Relaxed structures: P63/mmc MoS2(0001) on Pmn21 Cu2MgSiSe4(010)

12 cells of MoS2(0001) on 2 of Cu2MgSiSe4(010), with [11-20] along [001]; the film is strained by +2.3% and −4.0% in the plane and +1.2% along its normal. The learned potential PET-MAD placed the film on the substrate, for up to three pairs of terminations. DFT then relaxed up to 6 Å on each side of the interface, with the rest of the substrate held and the rest of the film rigid, and the same atoms of each slab alone.

The interface (32 Cu, 16 Mg, 48 Mo, 96 S, 64 Se and 16 Si atoms), relaxed in r2SCAN+rVV10:
272
Lattice="6.4949 0 0 0 15.832 0 0 0 64" pbc="T T F"
Se 0.754 1.826 7.111
Se 0.754 6.089 7.112
Se 0.754 9.742 7.111
Se 0.754 14.005 7.112
Cu 2.919 1.978 7.93
Cu 2.916 5.929 7.934
Cu 2.919 9.895 7.93
Cu 2.916 13.845 7.934
Se 4.203 7.912 8.079
Se 4.203 15.828 8.079
Si 0.026 0 8.271
Si 0.026 7.916 8.271
Mg 0.155 3.958 8.449
Mg 0.155 11.874 8.449
Se 4.016 3.956 8.556
Se 4.016 11.872 8.556
Se 0.713 0.002 10.479
Mg 3.303 -0.001 10.505
Se 0.713 7.918 10.479
Mg 3.303 7.915 10.505
Si 3.295 3.958 10.729
Si 3.295 11.874 10.729
Se 1.009 3.958 10.861
Se 1.009 11.874 10.861
Cu 6.491 1.954 11.677
Cu 6.491 5.962 11.677
Cu 6.491 9.87 11.677
Cu 6.491 13.878 11.677
Se 4.105 2.12 11.814
Se 4.105 5.796 11.814
Se 4.105 10.036 11.814
Se 4.105 13.712 11.814
Se 0.858 1.838 13.948
Se 0.858 6.078 13.948
Se 0.858 9.754 13.948
Se 0.858 13.994 13.948
Cu 3.244 2.004 14.085
Cu 3.244 5.912 14.085
Cu 3.244 9.92 14.085
Cu 3.244 13.828 14.085
Se 4.258 0 14.936
Se 4.258 7.916 14.936
Si 0.057 0 15.066
Si 0.057 7.916 15.066
Mg 0.078 3.958 15.219
Mg 0.078 11.874 15.219
Se 3.992 3.958 15.273
Se 3.992 11.874 15.273
Se 0.745 0 17.251
Mg 3.325 0 17.306
Se 0.745 7.916 17.251
Mg 3.325 7.916 17.306
Si 3.304 3.958 17.458
Si 3.304 11.874 17.458
Se 1.01 3.958 17.588
Se 1.01 11.874 17.588
Cu 6.491 1.954 18.439
Cu 6.491 5.962 18.439
Cu 6.491 9.87 18.439
Cu 6.491 13.878 18.439
Se 4.105 2.12 18.576
Se 4.105 5.796 18.576
Se 4.105 10.036 18.576
Se 4.105 13.712 18.576
Se 0.858 1.838 20.71
Se 0.858 6.078 20.71
Se 0.858 9.754 20.71
Se 0.858 13.994 20.71
Cu 3.244 2.004 20.848
Cu 3.244 5.912 20.848
Cu 3.244 9.92 20.848
Cu 3.244 13.828 20.848
Se 4.258 0 21.698
Se 4.258 7.916 21.698
Si 0.057 0 21.828
Si 0.057 7.916 21.828
Mg 0.078 3.958 21.981
Se 3.992 3.958 22.036
Mg 0.078 11.874 21.981
Se 3.992 11.874 22.036
Se 0.745 0 24.013
Se 0.745 7.916 24.013
Mg 3.325 0 24.068
Mg 3.325 7.916 24.068
Si 3.304 3.958 24.221
Si 3.304 11.874 24.221
Se 1.01 3.958 24.351
Se 1.01 11.874 24.351
Cu 6.491 1.954 25.202
Cu 6.491 5.962 25.202
Cu 6.491 9.87 25.202
Cu 6.491 13.878 25.202
Se 4.105 2.12 25.339
Se 4.105 5.796 25.339
Se 4.105 10.036 25.339
Se 4.105 13.712 25.339
Se 0.844 1.856 27.475
Se 0.844 6.055 27.476
Se 0.853 9.769 27.475
Se 0.853 13.974 27.475
Cu 3.225 1.992 27.592
Cu 3.226 5.919 27.593
Cu 3.235 9.921 27.599
Cu 3.234 13.823 27.6
Se 4.26 7.916 28.411
Se 4.259 15.828 28.41
Si 0.053 7.914 28.552
Si 0.052 15.83 28.552
Mg 0.036 3.955 28.815
Se 3.939 3.955 28.75
Mg 0.072 11.872 28.822
Se 3.974 11.872 28.763
Se 0.784 0.011 30.74
Se 0.783 7.902 30.74
Mg 3.401 -0.001 30.805
Mg 3.401 7.92 30.806
Si 3.272 3.957 30.942
Si 3.34 11.875 30.968
Se 0.961 3.956 31.237
Se 1.025 11.873 31.236
Cu 6.207 1.983 31.421
Cu 6.207 5.928 31.418
Cu 6.279 9.906 31.423
Cu 6.279 13.84 31.424
Se 3.994 2.138 32.101
Se 3.993 5.778 32.097
Se 4.067 10.042 32.102
Se 4.067 13.709 32.099
S 1.331 1.311 35.172
S 4.587 1.295 35.201
S 2.953 3.957 35.166
S 6.199 3.955 35.159
S 1.331 6.6 35.166
S 4.586 6.616 35.196
S 2.944 9.225 35.2
S 6.203 9.233 35.18
S 1.333 11.871 35.176
S 4.579 11.874 35.187
S 2.944 14.518 35.197
S 6.203 14.509 35.178
Mo 1.329 3.098 36.729
Mo 4.578 3.096 36.729
Mo 2.957 5.738 36.731
Mo 6.204 5.735 36.734
Mo 2.953 11.013 36.746
Mo 6.204 11.014 36.744
Mo 1.328 13.649 36.748
Mo 4.575 13.654 36.745
Mo 2.953 0.462 36.755
Mo 6.208 0.456 36.752
Mo 1.326 8.372 36.751
Mo 4.578 8.382 36.757
S 1.331 1.328 38.308
S 4.582 1.324 38.31
S 2.954 3.956 38.291
S 6.2 3.954 38.292
S 1.332 6.584 38.301
S 4.58 6.589 38.304
S 2.949 9.235 38.316
S 6.203 9.238 38.314
S 1.331 11.871 38.309
S 4.578 11.873 38.307
S 2.952 14.511 38.313
S 6.201 14.507 38.311
S 2.952 0.498 41.43
S 6.2 0.498 41.43
S 1.329 3.137 41.43
S 4.576 3.137 41.43
S 2.952 5.775 41.43
S 6.2 5.775 41.43
S 1.329 8.414 41.43
S 4.576 8.414 41.43
S 2.952 11.053 41.43
S 6.2 11.053 41.43
S 1.329 13.691 41.43
S 4.576 13.691 41.43
Mo 1.329 1.358 42.994
Mo 4.576 1.358 42.994
Mo 2.952 3.997 42.994
Mo 6.2 3.997 42.994
Mo 1.329 6.636 42.994
Mo 4.576 6.636 42.994
Mo 2.952 9.274 42.994
Mo 6.2 9.274 42.994
Mo 1.329 11.913 42.994
Mo 4.576 11.913 42.994
Mo 2.952 14.551 42.994
Mo 6.2 14.551 42.994
S 2.952 0.498 44.558
S 6.2 0.498 44.558
S 1.329 3.137 44.558
S 4.576 3.137 44.558
S 2.952 5.775 44.558
S 6.2 5.775 44.558
S 1.329 8.414 44.558
S 4.576 8.414 44.558
S 2.952 11.053 44.558
S 6.2 11.053 44.558
S 1.329 13.691 44.558
S 4.576 13.691 44.558
S 1.327 1.365 47.704
S 4.574 1.365 47.704
S 2.951 4.003 47.704
S 6.198 4.003 47.704
S 1.327 6.642 47.704
S 4.574 6.642 47.704
S 2.951 9.281 47.704
S 6.198 9.281 47.704
S 1.327 11.919 47.704
S 4.574 11.919 47.704
S 2.951 14.558 47.704
S 6.198 14.558 47.704
Mo 2.951 0.505 49.268
Mo 6.198 0.505 49.268
Mo 1.327 3.144 49.268
Mo 4.574 3.144 49.268
Mo 2.951 5.782 49.268
Mo 6.198 5.782 49.268
Mo 1.327 8.421 49.268
Mo 4.574 8.421 49.268
Mo 2.951 11.06 49.268
Mo 6.198 11.06 49.268
Mo 1.327 13.698 49.268
Mo 4.574 13.698 49.268
S 1.327 1.365 50.831
S 4.574 1.365 50.831
S 2.95 4.004 50.831
S 6.198 4.004 50.831
S 1.327 6.642 50.831
S 4.574 6.642 50.831
S 2.95 9.281 50.831
S 6.198 9.281 50.831
S 1.327 11.92 50.831
S 4.574 11.92 50.831
S 2.95 14.558 50.831
S 6.198 14.558 50.831
S 2.949 0.532 53.872
S 6.196 0.532 53.872
S 1.325 3.171 53.872
S 4.572 3.171 53.872
S 2.949 5.809 53.872
S 6.196 5.809 53.872
S 1.325 8.448 53.872
S 4.572 8.448 53.872
S 2.949 11.087 53.872
S 6.196 11.087 53.872
S 1.325 13.726 53.872
S 4.572 13.726 53.872
Mo 1.324 1.39 55.436
Mo 4.572 1.39 55.436
Mo 2.948 4.028 55.436
Mo 6.196 4.028 55.436
Mo 1.324 6.667 55.436
Mo 4.572 6.667 55.436
Mo 2.948 9.306 55.436
Mo 6.196 9.306 55.436
Mo 1.324 11.944 55.436
Mo 4.572 11.944 55.436
Mo 2.948 14.583 55.436
Mo 6.196 14.583 55.436
S 2.949 0.53 57
S 6.197 0.53 57
S 1.325 3.169 57
S 4.573 3.169 57
S 2.949 5.807 57
S 6.197 5.807 57
S 1.325 8.446 57
S 4.573 8.446 57
S 2.949 11.085 57
S 6.197 11.085 57
S 1.325 13.723 57
S 4.573 13.723 57

The strained slab of P63/mmc MoS2(0001) alone (48 Mo and 96 S atoms), relaxed in r2SCAN+rVV10:
144
Lattice="6.4949 0 0 0 15.832 0 0 0 35.84" pbc="T T F"
S 2.951 3.959 7.05
S 1.328 6.598 7.05
S 4.575 6.598 7.05
S 6.199 9.237 7.05
S 1.327 1.321 7.05
S 4.575 1.321 7.05
S 6.199 3.959 7.05
S 2.951 9.237 7.05
S 1.327 11.875 7.051
S 4.575 11.876 7.051
S 2.951 14.514 7.051
S 6.198 14.514 7.051
Mo 2.95 0.459 8.613
Mo 6.198 0.459 8.613
Mo 1.327 3.098 8.613
Mo 4.574 3.098 8.613
Mo 2.951 5.736 8.613
Mo 6.198 5.737 8.613
Mo 1.327 8.375 8.613
Mo 4.574 8.375 8.613
Mo 2.95 11.014 8.613
Mo 6.198 11.014 8.613
Mo 1.327 13.652 8.613
Mo 4.574 13.653 8.614
S 1.327 1.319 10.176
S 4.575 1.319 10.176
S 2.951 3.958 10.176
S 6.199 3.958 10.176
S 1.327 6.597 10.175
S 4.575 6.596 10.176
S 2.951 9.235 10.176
S 6.198 9.235 10.176
S 1.327 11.874 10.176
S 4.575 11.873 10.176
S 2.95 14.511 10.176
S 6.199 14.512 10.176
S 2.95 0.469 13.221
S 6.198 0.469 13.221
S 1.326 3.108 13.221
S 4.574 3.108 13.221
S 2.95 5.747 13.221
S 6.198 5.747 13.221
S 1.326 8.386 13.221
S 4.574 8.386 13.221
S 2.95 11.024 13.221
S 6.198 11.024 13.221
S 1.326 13.663 13.221
S 4.574 13.663 13.221
Mo 1.326 1.329 14.785
Mo 4.574 1.329 14.785
Mo 2.95 3.968 14.785
Mo 6.198 3.968 14.785
Mo 1.326 6.607 14.785
Mo 4.574 6.607 14.785
Mo 2.95 9.245 14.785
Mo 6.198 9.245 14.785
Mo 1.326 11.884 14.785
Mo 4.574 11.884 14.785
Mo 2.95 14.523 14.785
Mo 6.198 14.523 14.785
S 2.95 0.469 16.349
S 6.198 0.469 16.349
S 1.326 3.108 16.349
S 4.574 3.108 16.349
S 2.95 5.747 16.349
S 6.198 5.747 16.349
S 1.326 8.386 16.349
S 4.574 8.386 16.349
S 2.95 11.024 16.349
S 6.198 11.024 16.349
S 1.326 13.663 16.349
S 4.574 13.663 16.349
S 1.325 1.336 19.495
S 4.572 1.336 19.495
S 2.948 3.975 19.495
S 6.196 3.975 19.495
S 1.325 6.613 19.495
S 4.572 6.613 19.495
S 2.948 9.252 19.495
S 6.196 9.252 19.495
S 1.325 11.891 19.495
S 4.572 11.891 19.495
S 2.948 14.529 19.495
S 6.196 14.529 19.495
Mo 2.948 0.476 21.059
Mo 6.196 0.476 21.059
Mo 1.325 3.115 21.059
Mo 4.572 3.115 21.059
Mo 2.948 5.754 21.059
Mo 6.196 5.754 21.059
Mo 1.325 8.392 21.059
Mo 4.572 8.392 21.059
Mo 2.948 11.031 21.059
Mo 6.196 11.031 21.059
Mo 1.325 13.67 21.059
Mo 4.572 13.67 21.059
S 1.325 1.336 22.622
S 4.572 1.336 22.622
S 2.948 3.975 22.622
S 6.196 3.975 22.622
S 1.325 6.614 22.622
S 4.572 6.614 22.622
S 2.948 9.252 22.622
S 6.196 9.252 22.622
S 1.325 11.891 22.622
S 4.572 11.891 22.622
S 2.948 14.53 22.622
S 6.196 14.53 22.622
S 2.946 0.503 25.663
S 6.194 0.503 25.663
S 1.323 3.142 25.663
S 4.57 3.142 25.663
S 2.946 5.781 25.663
S 6.194 5.781 25.663
S 1.323 8.419 25.663
S 4.57 8.419 25.663
S 2.946 11.058 25.663
S 6.194 11.058 25.663
S 1.323 13.697 25.663
S 4.57 13.697 25.663
Mo 1.322 1.361 27.227
Mo 4.57 1.361 27.227
Mo 2.946 4 27.227
Mo 6.193 4 27.227
Mo 1.322 6.638 27.227
Mo 4.57 6.638 27.227
Mo 2.946 9.277 27.227
Mo 6.193 9.277 27.227
Mo 1.322 11.916 27.227
Mo 4.57 11.916 27.227
Mo 2.946 14.554 27.227
Mo 6.193 14.554 27.227
S 2.947 0.501 28.791
S 6.194 0.501 28.791
S 1.323 3.14 28.791
S 4.571 3.14 28.791
S 2.947 5.779 28.791
S 6.194 5.779 28.791
S 1.323 8.417 28.791
S 4.571 8.417 28.791
S 2.947 11.056 28.791
S 6.194 11.056 28.791
S 1.323 13.695 28.791
S 4.571 13.695 28.791
